Relaxed structures: GaTaO4

In GaTaO4, one O atom in 16 (next to 1 Ga and 2 Ta) was replaced by P or Se. All runs used one cell of 24 atoms, in which the atoms and the lattice relaxed.

GaTaO4 (P2/c), relaxed in HISS:
{"group": "P2/c", "cell": {"a": 4.574, "b": 5.54, "c": 4.943, "beta": 90.46}, "sites": [["Ga", "2e", 0, 0.1622, 0.75], ["O", "4g", 0.2284, 0.1143, 0.4207], ["O", "4g", 0.273, 0.3859, 0.9193], ["Ta", "2f", 0.5, 0.32, 0.25]]}

P substituting for O (next to 1 Ga and 2 Ta) in GaTaO4 (P2/c), 1 in 16, spin-polarized, relaxed in HSE06:
24
Lattice="-4.7057 -0.2157 -5.2109 4.5409 0.1014 -4.9762 4.4289 -5.5951 0.0504" pbc="T T T"
Ta 1.991 -3.908 -8.868
Ga -0.115 -0.839 -8.939
O 5.342 -4.946 -7.984
O 1.076 -2.119 -8.004
O -1.162 -0.756 -7.315
O 3.055 -3.524 -7.23
Ta 2.119 -1.938 -6.439
Ga 4.181 -4.967 -6.315
O -3.585 -0.712 -5.597
O 0.976 -0.736 -5.493
O 1.248 -3.394 -5.375
P 5.035 -3.083 -5.315
O 3.649 -2.273 -4.759
O -1.352 -2.3 -4.738
O 7.905 -4.89 -4.596
O 3.247 -5.129 -4.526
Ga -0.06 -1.027 -3.848
Ta 2.044 -3.867 -3.722
O 1.362 -2.083 -3.055
O 5.469 -4.891 -2.838
O -1.063 -0.837 -2.161
O 3.156 -3.529 -2.053
Ga 4.314 -4.924 -1.315
Ta 2.338 -1.841 -1.156

P substituting for O (next to 1 Ga and 2 Ta) in GaTaO4 (P2/c), 1 in 16, spin-polarized, relaxed in PBEsol:
24
Lattice="-4.6296 -0.1385 -5.1522 4.5577 0.0885 -5.0027 4.4556 -5.6211 0.045" pbc="T T T"
Ga -0.041 -0.807 -8.927
Ta 2.124 -3.856 -8.848
O 5.437 -4.946 -7.967
O 1.143 -2.084 -7.991
O -1.103 -0.71 -7.307
O 3.137 -3.49 -7.199
Ta 2.199 -1.891 -6.429
Ga 4.284 -4.992 -6.297
O -3.504 -0.642 -5.541
O 1.218 -3.464 -5.422
O 1.031 -0.737 -5.449
P 5.083 -3.103 -5.342
O 3.643 -2.307 -4.762
O -1.283 -2.271 -4.679
O 7.946 -4.911 -4.628
O 3.301 -5.134 -4.519
Ga -0.004 -0.946 -3.773
Ta 2.098 -3.853 -3.738
O 1.38 -2.096 -3.047
O 5.518 -4.926 -2.868
O 3.22 -3.504 -2.073
O -1.034 -0.773 -2.103
Ga 4.472 -4.767 -1.249
Ta 2.341 -1.844 -1.159

P substituting for O (next to 1 Ga and 2 Ta) in GaTaO4 (P2/c), 1 in 16, spin-polarized, relaxed in r2SCAN:
24
Lattice="-4.6735 -0.1894 -5.1873 4.5535 0.0956 -4.9935 4.4393 -5.6026 0.042" pbc="T T T"
Ta 2.046 -3.906 -8.867
Ga -0.078 -0.833 -8.938
O 5.384 -4.948 -7.985
O 1.108 -2.104 -8.003
O -1.133 -0.736 -7.318
O 3.092 -3.517 -7.227
Ta 2.15 -1.918 -6.437
Ga 4.22 -4.966 -6.321
O -3.546 -0.672 -5.574
O 1.001 -0.73 -5.481
O 1.244 -3.416 -5.397
P 5.068 -3.09 -5.33
O 3.657 -2.276 -4.763
O -1.316 -2.289 -4.717
O 7.924 -4.905 -4.621
O 3.27 -5.135 -4.537
Ga -0.035 -0.998 -3.825
Ta 2.067 -3.865 -3.734
O 1.367 -2.089 -3.055
O 5.488 -4.918 -2.862
O 3.199 -3.518 -2.07
O -1.05 -0.811 -2.143
Ga 4.36 -4.881 -1.305
Ta 2.344 -1.837 -1.157

P substituting for O (next to 1 Ga and 2 Ta) in GaTaO4 (P2/c), 1 in 16, spin-polarized, relaxed in HISS:
24
Lattice="-4.6771 -0.2158 -5.1889 4.5159 0.0955 -4.9575 4.406 -5.5703 0.0454" pbc="T T T"
Ga -0.105 -0.833 -8.898
Ta 1.987 -3.892 -8.846
O 5.314 -4.929 -7.955
O 1.071 -2.112 -7.978
O -1.15 -0.756 -7.285
O 3.034 -3.515 -7.198
Ta 2.107 -1.932 -6.413
Ga 4.159 -4.947 -6.297
O -3.561 -0.719 -5.568
O 0.967 -0.732 -5.475
O 1.233 -3.383 -5.358
P 5.001 -3.077 -5.3
O -1.335 -2.287 -4.711
O 3.629 -2.277 -4.75
O 7.87 -4.883 -4.584
O 3.232 -5.107 -4.515
Ga -0.056 -1.019 -3.832
Ta 2.037 -3.849 -3.713
O 1.359 -2.07 -3.052
O 5.437 -4.877 -2.827
O -1.054 -0.834 -2.151
O 3.134 -3.52 -2.039
Ga 4.299 -4.905 -1.314
Ta 2.328 -1.831 -1.155

Se substituting for O (next to 1 Ga and 2 Ta) in GaTaO4 (P2/c), 1 in 16, relaxed in HSE06:
24
Lattice="-4.7498 -0.1678 -5.0962 4.7025 0.1244 -4.969 4.5482 -5.5543 0.0379" pbc="T T T"
Ga -0.001 -1.061 -8.957
Ta 2.287 -3.936 -8.612
O 5.633 -4.875 -7.948
O 1.264 -2.145 -7.903
O -1.088 -0.693 -7.329
O 3.266 -3.435 -7.049
Ga 4.46 -4.943 -6.337
Ta 2.335 -1.758 -6.266
O -3.616 -0.698 -5.541
O 1.189 -3.471 -5.392
O 0.946 -0.737 -5.432
Se 5.514 -3.208 -5.307
O -1.372 -2.256 -4.718
O 8.245 -4.791 -4.563
O 3.224 -2.029 -4.58
O 3.394 -5.032 -4.536
Ga -0.097 -0.974 -3.76
Ta 2.143 -3.801 -3.742
O 1.26 -2.097 -2.909
O 5.704 -4.868 -2.793
O 3.335 -3.384 -2.102
O -1.102 -0.741 -2.102
Ta 2.453 -1.696 -1.269
Ga 4.637 -4.546 -1.181

Se substituting for O (next to 1 Ga and 2 Ta) in GaTaO4 (P2/c), 1 in 16, relaxed in PBEsol:
24
Lattice="-4.731 -0.1322 -5.0958 4.7084 0.1055 -4.9917 4.5741 -5.5581 0.0361" pbc="T T T"
Ga 0.057 -1.006 -8.963
Ta 2.345 -3.911 -8.648
O 5.658 -4.896 -7.984
O 1.293 -2.131 -7.918
O -1.078 -0.672 -7.354
O 3.297 -3.42 -7.06
Ga 4.499 -4.939 -6.354
Ta 2.352 -1.755 -6.28
O -3.574 -0.655 -5.552
O 1.208 -3.457 -5.417
O 0.966 -0.729 -5.439
Se 5.51 -3.197 -5.308
O -1.342 -2.251 -4.693
O 8.264 -4.822 -4.601
O 3.239 -2.044 -4.583
O 3.419 -5.029 -4.544
Ta 2.168 -3.78 -3.766
Ga -0.048 -0.929 -3.745
O 1.273 -2.106 -2.902
O 5.723 -4.897 -2.839
O 3.348 -3.39 -2.107
O -1.075 -0.699 -2.081
Ta 2.475 -1.713 -1.259
Ga 4.64 -4.587 -1.221

Se substituting for O (next to 1 Ga and 2 Ta) in GaTaO4 (P2/c), 1 in 16, relaxed in r2SCAN:
24
Lattice="-4.7343 -0.1557 -5.0947 4.7083 0.126 -4.9875 4.5497 -5.5539 0.036" pbc="T T T"
Ga 0.032 -1.024 -8.961
Ta 2.3 -3.935 -8.623
O 5.641 -4.882 -7.971
O 1.279 -2.135 -7.917
O -1.082 -0.674 -7.344
O 3.284 -3.426 -7.059
Ga 4.465 -4.933 -6.344
Ta 2.353 -1.743 -6.277
O -3.594 -0.68 -5.543
O 1.192 -3.468 -5.407
O 0.96 -0.726 -5.443
Se 5.531 -3.204 -5.328
O -1.341 -2.24 -4.708
O 8.246 -4.795 -4.584
O 3.241 -2.021 -4.588
O 3.402 -5.026 -4.55
Ta 2.141 -3.793 -3.754
Ga -0.072 -0.951 -3.757
O 1.262 -2.099 -2.918
O 5.695 -4.886 -2.816
O 3.347 -3.383 -2.109
O -1.088 -0.715 -2.094
Ta 2.469 -1.698 -1.26
Ga 4.623 -4.566 -1.197
